Relaxed structures from a DFT study of one Ti atom on free-standing monolayer 1H-WSe2 with two Se vacancies, one in each face and as close as they can be

They can include metastable forms and reference structures, such as a clean host or a free molecule. Learned potentials proposed many of the starting structures, and made any amorphous part.

A slab (Se52TiW27, net moment 2 μB), relaxed in r2SCAN+rVV10:
80
Lattice="14.8463 8.5715 0 -14.8463 8.5715 0 0 0 17" pbc="T T F"
Se -1.599 2.8 6.72
Se 1.596 2.8 6.72
Se -4.933 2.851 6.744
Se 4.93 2.851 6.744
Se -9.909 5.724 6.746
Se -6.596 5.716 6.749
Se -3.289 5.693 6.748
Se -0.001 5.706 6.746
Se 3.286 5.693 6.748
Se 6.593 5.716 6.749
Se 9.906 5.724 6.746
Se -11.627 8.56 6.719
Se -8.277 8.577 6.748
Se -1.651 8.579 6.749
Se 1.649 8.578 6.749
Se 8.274 8.577 6.748
Se 11.624 8.56 6.719
Se -6.603 11.43 6.749
Se 6.6 11.43 6.749
Se -3.285 11.455 6.748
Se -0.001 11.452 6.744
Se 3.282 11.455 6.748
Se -1.625 14.365 6.719
Se 1.622 14.365 6.719
Se -4.95 8.575 6.755
Se 4.947 8.575 6.755
W -1.487 0.861 8.38
W 1.484 0.861 8.38
W -6.59 3.808 8.412
W -3.272 3.771 8.402
W -0.002 3.776 8.392
W 3.269 3.771 8.402
W 6.588 3.808 8.412
W -11.58 6.688 8.392
W -8.258 6.671 8.409
W -4.941 6.66 8.414
W -1.648 6.662 8.409
W 1.645 6.662 8.409
W 4.938 6.66 8.414
W 8.255 6.671 8.409
W 11.577 6.688 8.392
W -9.949 9.524 8.402
W -6.614 9.524 8.414
W -3.296 9.541 8.414
W -0.001 9.538 8.412
W 3.293 9.541 8.414
W 6.611 9.524 8.414
W 9.947 9.524 8.402
W -4.945 12.391 8.409
W -1.629 12.43 8.402
W 1.626 12.43 8.402
W 4.942 12.391 8.409
W -0.001 15.432 8.38
Se -4.93 2.849 10.068
Se -1.593 2.754 10.066
Se 1.59 2.754 10.066
Se 4.927 2.849 10.068
Se -9.92 5.73 10.063
Se -6.6 5.716 10.075
Se -3.286 5.686 10.07
Se -0.001 5.694 10.064
Se 3.283 5.686 10.07
Se 6.597 5.716 10.075
Se 9.917 5.73 10.063
Se -11.67 8.577 10.066
Se -8.284 8.578 10.07
Se -4.95 8.575 10.073
Se -1.65 8.576 10.075
Se 1.647 8.576 10.075
Se 4.947 8.575 10.073
Se 8.282 8.578 10.07
Se 11.667 8.578 10.066
Se -6.601 11.433 10.075
Se 6.599 11.433 10.075
Se -3.281 11.461 10.07
Se -0.001 11.456 10.068
Se 3.278 11.461 10.07
Se -1.588 14.393 10.066
Se 1.585 14.393 10.066
Ti -0.001 0.004 10.281

A slab (Se52TiW27), relaxed in r2SCAN+rVV10:
80
Lattice="14.8463 8.5715 0 -14.8463 8.5715 0 0 0 17" pbc="T T F"
Se -1.598 2.821 6.719
Se 1.597 2.819 6.72
Se -4.933 2.871 6.743
Se 4.93 2.871 6.744
Se -9.909 5.744 6.745
Se -6.596 5.737 6.749
Se -3.289 5.713 6.748
Se -0.001 5.726 6.745
Se 3.286 5.713 6.748
Se 6.593 5.736 6.749
Se 9.907 5.744 6.745
Se -11.627 8.581 6.72
Se -8.277 8.597 6.748
Se -1.651 8.599 6.748
Se 1.649 8.599 6.748
Se 8.274 8.597 6.748
Se 11.625 8.581 6.719
Se 6.6 11.45 6.748
Se -6.603 11.45 6.749
Se -3.285 11.475 6.747
Se -0.001 11.472 6.743
Se 3.282 11.475 6.748
Se -1.624 14.386 6.719
Se 1.623 14.386 6.719
Se -4.95 8.595 6.754
Se 4.947 8.595 6.754
W -1.487 0.883 8.38
W 1.483 0.88 8.382
W -6.59 3.828 8.411
W -3.272 3.792 8.402
W -0.001 3.797 8.392
W 3.269 3.791 8.402
W 6.588 3.828 8.411
W -11.58 6.708 8.392
W -8.257 6.691 8.409
W -4.94 6.68 8.413
W -1.647 6.683 8.409
W 1.645 6.683 8.409
W 4.938 6.68 8.413
W 8.255 6.691 8.409
W 11.577 6.709 8.392
W -9.949 9.544 8.402
W -6.614 9.545 8.413
W 6.611 9.544 8.413
W 9.947 9.544 8.402
W -3.296 9.562 8.413
W -0.001 9.559 8.41
W 3.294 9.561 8.413
W -4.945 12.412 8.409
W 4.943 12.412 8.409
W -1.628 12.451 8.401
W 1.626 12.45 8.401
W 0 15.452 8.38
Se -1.593 2.776 10.067
Se 1.59 2.775 10.067
Se -4.93 2.869 10.067
Se 4.928 2.869 10.068
Se -9.919 5.749 10.063
Se -6.599 5.736 10.074
Se -3.285 5.707 10.07
Se -0.001 5.715 10.063
Se 3.283 5.707 10.07
Se 6.597 5.736 10.074
Se 9.917 5.75 10.063
Se -11.669 8.597 10.067
Se -8.284 8.598 10.07
Se -4.95 8.595 10.072
Se -1.65 8.597 10.073
Se 1.647 8.597 10.074
Se 4.947 8.595 10.072
Se 8.282 8.598 10.07
Se 11.667 8.598 10.066
Se -6.601 11.453 10.074
Se -3.28 11.482 10.069
Se -0.001 11.476 10.067
Se 3.278 11.481 10.069
Se 6.599 11.453 10.074
Se -1.588 14.414 10.066
Se 1.586 14.413 10.066
Ti -0.003 0.023 10.281

A slab (Se52TiW27), relaxed in r2SCAN+rVV10:
80
Lattice="14.8463 8.5715 0 -14.8463 8.5715 0 0 0 17" pbc="T T F"
Se -1.694 3.128 6.654
Se 1.863 14.114 6.653
Se 4.873 2.814 6.846
Se -4.943 2.892 6.843
Se -6.596 5.737 6.829
Se 3.264 5.651 6.838
Se 6.588 5.685 6.842
Se 9.866 5.697 6.761
Se -3.341 5.838 6.822
Se -0.003 5.772 6.841
Se 4.988 8.508 6.833
Se -8.32 8.573 6.837
Se -4.984 8.639 6.833
Se -1.66 8.619 6.835
Se 1.669 8.563 6.83
Se 8.305 8.563 6.842
Se 3.384 11.332 6.821
Se -6.629 11.436 6.841
Se 0.032 11.418 6.842
Se 6.634 11.397 6.835
Se -3.278 11.485 6.842
Se 4.998 14.255 6.84
Se 1.504 2.711 6.869
Se -11.744 8.518 6.867
Se 11.704 8.622 6.863
Se -1.527 14.4 6.864
W -1.813 1.559 8.5
W 3.206 3.738 8.5
W -6.59 3.828 8.5
W 6.55 3.782 8.5
W -0.082 3.852 8.5
W -3.323 3.954 8.5
W 4.932 6.612 8.5
W 8.273 6.637 8.5
W 11.408 6.587 8.5
W -8.237 6.667 8.5
W -4.979 6.743 8.5
W -1.673 6.727 8.501
W 1.655 6.676 8.5
Ti 13.736 7.932 8.501
W -13.489 9.349 8.5
W -10.006 9.48 8.5
W -6.654 9.538 8.5
W 0.019 9.523 8.5
W 3.349 9.461 8.5
W 6.633 9.485 8.5
W -3.315 9.575 8.5
W 9.943 9.551 8.5
W 1.762 12.289 8.5
W 4.988 12.332 8.5
W -4.963 12.419 8.5
W -1.602 12.41 8.5
W 0.448 14.799 8.5
W 3.296 15.147 8.5
Se 1.504 2.71 10.131
Se -11.744 8.518 10.133
Se 11.703 8.622 10.138
Se -1.527 14.4 10.136
Se 4.872 2.814 10.155
Se -4.943 2.892 10.158
Se -6.596 5.737 10.171
Se 3.264 5.651 10.163
Se 6.588 5.685 10.159
Se 9.866 5.697 10.24
Se -3.341 5.838 10.179
Se -0.003 5.772 10.16
Se 4.988 8.508 10.167
Se -8.32 8.573 10.163
Se -4.984 8.639 10.168
Se -1.66 8.619 10.166
Se 1.669 8.563 10.171
Se 8.305 8.563 10.159
Se 3.384 11.332 10.179
Se -6.629 11.436 10.159
Se 0.033 11.418 10.159
Se 6.634 11.397 10.166
Se -3.278 11.485 10.158
Se 4.998 14.255 10.16
Se -1.693 3.128 10.347
Se 1.862 14.114 10.347

A slab (Se52TiW27), relaxed in r2SCAN+rVV10:
80
Lattice="14.8463 8.5715 0 -14.8463 8.5715 0 0 0 17" pbc="T T F"
Se -1.729 3.193 6.648
Se 1.875 14.133 6.638
Se 4.854 2.835 6.848
Se -4.962 2.934 6.834
Se -9.838 5.707 6.834
Se 3.241 5.662 6.842
Se 6.565 5.712 6.841
Se 9.826 5.711 6.75
Se -6.597 5.77 6.833
Se -0.013 5.804 6.833
Se -3.356 5.887 6.812
Se 4.978 8.529 6.834
Se -8.326 8.6 6.835
Se 1.66 8.589 6.83
Se 8.314 8.598 6.848
Se -4.988 8.683 6.832
Se -1.668 8.651 6.838
Se 0.034 11.446 6.838
Se 3.381 11.353 6.816
Se 6.622 11.419 6.837
Se -6.642 11.463 6.842
Se -3.262 11.536 6.848
Se -1.519 14.482 6.847
Se 1.471 2.692 6.883
Se -11.751 8.534 6.876
Se 11.725 8.624 6.858
Ti -1.866 1.727 8.502
W 3.177 3.74 8.5
W 6.535 3.809 8.5
W -6.603 3.853 8.501
W -0.073 3.901 8.501
W -3.389 4.018 8.501
W 4.912 6.633 8.5
W 11.338 6.592 8.5
W -8.239 6.697 8.5
W 1.636 6.703 8.5
W 8.253 6.664 8.5
W -4.979 6.791 8.5
W -1.682 6.753 8.501
W 13.623 7.884 8.501
W -13.531 9.296 8.5
W -10.009 9.499 8.5
W 3.343 9.488 8.5
W 6.626 9.507 8.5
W -6.664 9.568 8.5
W -3.319 9.621 8.5
W 0.011 9.556 8.5
W 9.96 9.611 8.501
W 1.754 12.289 8.5
W -4.969 12.445 8.5
W 4.98 12.36 8.5
W -1.577 12.472 8.5
W 0.52 14.846 8.5
W 3.317 15.161 8.5
Se 1.472 2.692 10.118
Se -11.751 8.534 10.124
Se 11.723 8.624 10.144
Se 4.854 2.835 10.153
Se -4.962 2.934 10.167
Se -9.838 5.707 10.166
Se 3.241 5.662 10.159
Se 6.565 5.712 10.16
Se -6.597 5.771 10.168
Se -0.013 5.804 10.169
Se -3.356 5.887 10.189
Se 4.978 8.529 10.167
Se -8.326 8.6 10.166
Se 1.66 8.59 10.17
Se 8.314 8.598 10.153
Se -4.988 8.683 10.169
Se -1.668 8.651 10.162
Se 0.034 11.446 10.162
Se 3.381 11.353 10.184
Se 6.621 11.419 10.164
Se -6.642 11.463 10.158
Se -3.262 11.536 10.153
Se -1.519 14.483 10.153
Se 9.826 5.711 10.25
Se -1.729 3.194 10.354
Se 1.875 14.133 10.362

A slab (Se52TiW27, net moment 2 μB), relaxed in r2SCAN+rVV10:
80
Lattice="14.8463 8.5715 0 -14.8463 8.5715 0 0 0 17" pbc="T T F"
Se 11.473 8.514 6.75
Se -4.974 2.87 6.824
Se -1.637 2.944 6.751
Se -6.622 5.734 6.85
Se -3.322 5.745 6.836
Se 8.206 8.574 6.834
Se 6.568 11.438 6.85
Se 1.589 2.759 6.888
Se 4.914 2.848 6.866
Se -9.927 5.73 6.885
Se -0.005 5.734 6.857
Se 3.268 5.69 6.862
Se 6.569 5.713 6.853
Se 9.876 5.706 6.856
Se -11.62 8.535 6.863
Se -8.277 8.577 6.861
Se -4.964 8.598 6.855
Se -1.664 8.594 6.854
Se 1.631 8.584 6.858
Se 4.915 8.571 6.855
Se -6.619 11.436 6.856
Se -3.294 11.466 6.862
Se -0.01 11.463 6.868
Se 3.277 11.451 6.863
Se -1.595 14.388 6.89
Se 1.639 14.371 6.869
Ti 13.068 9.594 8.318
W -6.617 3.819 8.504
W -3.316 3.823 8.477
W -0.009 3.809 8.502
W 3.259 3.782 8.531
W 6.575 3.811 8.522
W -8.261 6.677 8.53
W -4.964 6.685 8.513
W -1.669 6.679 8.512
W 1.633 6.675 8.525
W 4.919 6.662 8.521
W 8.225 6.675 8.511
W 11.539 6.672 8.501
W -9.927 9.518 8.528
W -6.619 9.535 8.523
W -3.31 9.549 8.521
W -0.015 9.542 8.523
W 3.278 9.535 8.524
W 6.572 9.526 8.512
W 9.873 9.529 8.476
W -4.965 12.389 8.524
W -1.648 12.429 8.532
W 1.637 12.411 8.53
W 4.931 12.385 8.531
W -11.57 6.68 8.566
W -13.233 9.44 8.62
W 0.051 15.319 8.627
W -0.294 0.184 10.014
Se -1.658 2.824 10.145
Se 11.566 8.593 10.143
Se 9.888 11.432 10.145
Se 1.592 2.819 10.228
Se 4.927 2.857 10.187
Se -9.896 5.713 10.206
Se -6.604 5.718 10.181
Se -3.316 5.711 10.168
Se -0.023 5.716 10.175
Se 3.272 5.701 10.19
Se 6.579 5.721 10.182
Se 9.881 5.731 10.174
Se -11.564 8.579 10.248
Se -8.263 8.581 10.194
Se -4.96 8.587 10.183
Se -1.666 8.583 10.183
Se 1.63 8.581 10.19
Se 4.928 8.573 10.183
Se 8.24 8.585 10.167
Se -6.617 11.439 10.189
Se -0.012 11.448 10.188
Se 3.282 11.437 10.195
Se 6.591 11.43 10.181
Se -3.303 11.457 10.19
Se -1.649 14.355 10.227
Se 1.632 14.3 10.251

A slab (Se52TiW27), relaxed in r2SCAN+rVV10:
80
Lattice="14.8463 8.5715 0 -14.8463 8.5715 0 0 0 17" pbc="T T F"
Se 3.285 5.983 6.726
Se -8.117 8.447 6.735
Se -1.846 14.215 6.735
Se 1.69 3.054 6.766
Se -6.541 5.635 6.836
Se -3.244 5.607 6.841
Se 6.526 5.709 6.838
Se 9.784 5.655 6.832
Se -11.517 8.487 6.815
Se -4.919 8.497 6.84
Se 8.242 8.547 6.827
Se 11.573 8.475 6.817
Se -1.655 8.563 6.829
Se 1.606 8.688 6.829
Se 4.936 8.678 6.839
Se -6.669 11.375 6.838
Se -3.373 11.375 6.827
Se 6.614 11.426 6.834
Se 9.954 11.357 6.842
Se -0.052 11.497 6.84
Se 3.228 11.54 6.846
Se 4.998 14.242 6.783
Se -1.547 2.585 6.873
Se 4.833 2.81 6.915
Se 0.004 5.72 6.862
Se 1.459 14.526 6.885
W 2.945 1.783 8.5
W -3.216 3.676 8.5
W 0.001 3.756 8.5
W 6.545 3.796 8.5
W 3.214 4.282 8.5
W -8.201 6.603 8.5
W -4.899 6.581 8.5
W 8.173 6.646 8.5
W -1.647 6.655 8.5
W 1.655 6.793 8.5
W 4.912 6.768 8.5
Ti -13.655 8.359 8.501
W 13.268 9.147 8.5
W -9.621 9.257 8.5
W -6.59 9.446 8.5
W -3.308 9.484 8.5
W 6.617 9.542 8.5
W 9.91 9.453 8.5
W -0.046 9.585 8.5
W 3.26 9.625 8.5
W -5.024 12.32 8.5
W 8.293 12.32 8.5
W -1.757 12.359 8.5
W 4.956 12.402 8.5
W 1.556 12.514 8.5
W 3.418 15.143 8.5
W -3.41 15.16 8.5
W -0.44 15.182 8.5
Se -1.547 2.585 10.127
Se 4.833 2.81 10.086
Se 0.004 5.72 10.138
Se 1.459 14.525 10.116
Se 1.69 3.054 10.235
Se -6.541 5.635 10.165
Se -3.243 5.607 10.159
Se 6.526 5.709 10.163
Se 9.784 5.654 10.168
Se -11.517 8.487 10.186
Se -4.919 8.497 10.16
Se 8.242 8.547 10.173
Se 11.573 8.474 10.184
Se -1.655 8.563 10.17
Se 1.606 8.688 10.171
Se 4.936 8.678 10.162
Se -6.669 11.375 10.162
Se -3.373 11.375 10.173
Se 6.614 11.426 10.166
Se 9.954 11.357 10.159
Se -0.052 11.497 10.16
Se 3.228 11.54 10.154
Se 4.999 14.242 10.217
Se 3.285 5.983 10.274
Se -8.116 8.447 10.265
Se -1.846 14.215 10.265

A slab (Se52TiW27), relaxed in r2SCAN+rVV10:
80
Lattice="14.8463 8.5715 0 -14.8463 8.5715 0 0 0 17" pbc="T T F"
Se 11.362 8.63 6.726
Se 1.918 14.159 6.67
Se -5.004 2.914 6.844
Se -1.746 2.983 6.762
Se 3.238 5.615 6.838
Se -9.775 5.664 6.824
Se 6.561 5.682 6.831
Se 9.876 5.747 6.826
Se -6.564 5.755 6.825
Se -3.319 5.819 6.805
Se -11.542 8.466 6.801
Se 1.629 8.541 6.831
Se 4.914 8.495 6.829
Se -8.233 8.586 6.829
Se -1.641 8.618 6.837
Se 8.157 8.559 6.814
Se -4.929 8.656 6.835
Se 3.363 11.337 6.822
Se -9.947 11.388 6.843
Se 6.605 11.399 6.826
Se -6.594 11.461 6.839
Se -3.228 11.544 6.846
Se 0.037 11.476 6.848
Se 1.531 2.593 6.883
Se -0.021 5.674 6.856
Se -1.484 14.563 6.9
W -0.077 3.723 8.498
W 3.209 3.696 8.498
W -6.628 3.847 8.498
W 6.567 3.791 8.498
W -3.353 3.96 8.498
W 1.628 6.632 8.499
W 4.899 6.594 8.498
W -8.19 6.678 8.499
W -4.937 6.744 8.498
W -1.671 6.7 8.498
W 8.202 6.666 8.498
W 11.443 6.803 8.499
Ti 13.965 8.108 8.5
W -13.184 9.155 8.499
W -9.907 9.48 8.499
W 3.297 9.456 8.499
W 6.544 9.489 8.498
W 9.758 9.539 8.498
W -6.596 9.56 8.498
W -3.273 9.611 8.499
W 0.013 9.55 8.499
W 12.651 9.826 8.497
W 1.77 12.325 8.5
W 4.988 12.331 8.499
W -4.929 12.436 8.499
W -1.566 12.521 8.499
W 0.592 15.01 8.5
W 3.428 15.149 8.499
Se 1.53 2.594 10.114
Se -0.021 5.673 10.141
Se -1.485 14.563 10.099
Se -5.004 2.914 10.152
Se -1.746 2.982 10.233
Se 3.239 5.615 10.159
Se -9.774 5.664 10.173
Se 6.561 5.682 10.165
Se 9.876 5.747 10.171
Se -6.563 5.755 10.171
Se -3.32 5.819 10.192
Se -11.541 8.466 10.197
Se 1.629 8.54 10.167
Se 4.915 8.495 10.169
Se -8.233 8.586 10.168
Se -1.641 8.618 10.16
Se 8.157 8.559 10.183
Se -4.929 8.656 10.162
Se 3.363 11.337 10.176
Se -9.947 11.389 10.154
Se 6.606 11.398 10.171
Se -6.594 11.461 10.158
Se -3.228 11.544 10.151
Se 0.037 11.476 10.151
Se 11.362 8.631 10.27
Se 1.919 14.159 10.33

A slab (Se52TiW27, net moment 4 μB), relaxed in r2SCAN+rVV10:
80
Lattice="14.8463 8.5715 0 -14.8463 8.5715 0 0 0 17" pbc="T T F"
Se -1.729 3.197 6.67
Se 1.871 14.131 6.667
Se 4.864 2.83 6.842
Se -4.963 2.925 6.832
Se -9.835 5.695 6.832
Se 3.25 5.652 6.842
Se 6.58 5.707 6.844
Se 9.863 5.719 6.766
Se -6.596 5.765 6.833
Se -0.008 5.807 6.824
Se -3.355 5.887 6.814
Se -11.712 8.512 6.838
Se 4.979 8.522 6.831
Se -8.317 8.597 6.839
Se -1.663 8.647 6.837
Se 1.666 8.581 6.832
Se 8.301 8.589 6.844
Se -4.985 8.678 6.828
Se 3.379 11.348 6.819
Se 0.034 11.437 6.833
Se 6.623 11.413 6.835
Se -6.63 11.463 6.843
Se -3.263 11.521 6.844
Se 1.474 2.671 6.905
Se 11.696 8.618 6.855
Se -1.516 14.45 6.868
Ti -1.911 1.684 8.5
W 3.197 3.73 8.5
W -6.601 3.846 8.5
W 6.541 3.8 8.5
W -0.071 3.924 8.5
W -3.392 4.017 8.5
W 4.919 6.628 8.5
W 11.405 6.619 8.499
W -8.24 6.688 8.5
W 1.64 6.692 8.5
W 8.271 6.663 8.5
W -4.981 6.79 8.5
W -1.675 6.75 8.5
W 13.732 8.03 8.5
W -13.455 9.191 8.499
W -10.007 9.497 8.5
W 3.347 9.479 8.5
W 6.621 9.501 8.5
W -6.652 9.567 8.5
W -3.318 9.609 8.5
W 0.016 9.551 8.5
W 9.938 9.598 8.5
W 1.751 12.287 8.5
W -4.954 12.442 8.5
W -1.579 12.442 8.5
W 4.981 12.352 8.5
W 0.479 14.873 8.499
W 3.33 15.168 8.5
Se 1.474 2.67 10.094
Se 11.695 8.618 10.145
Se -1.516 14.451 10.133
Se 4.863 2.83 10.158
Se -4.963 2.924 10.167
Se -9.836 5.695 10.168
Se 3.25 5.652 10.158
Se 6.58 5.707 10.156
Se 9.864 5.719 10.233
Se -6.596 5.765 10.167
Se -0.007 5.807 10.176
Se -3.355 5.887 10.187
Se -11.712 8.512 10.162
Se 4.979 8.521 10.169
Se -8.317 8.597 10.162
Se -1.663 8.647 10.163
Se 1.666 8.581 10.169
Se 8.301 8.589 10.155
Se -4.985 8.678 10.173
Se 3.379 11.348 10.182
Se 0.035 11.437 10.168
Se 6.623 11.413 10.165
Se -6.631 11.464 10.158
Se -3.263 11.521 10.157
Se -1.729 3.197 10.329
Se 1.871 14.132 10.333
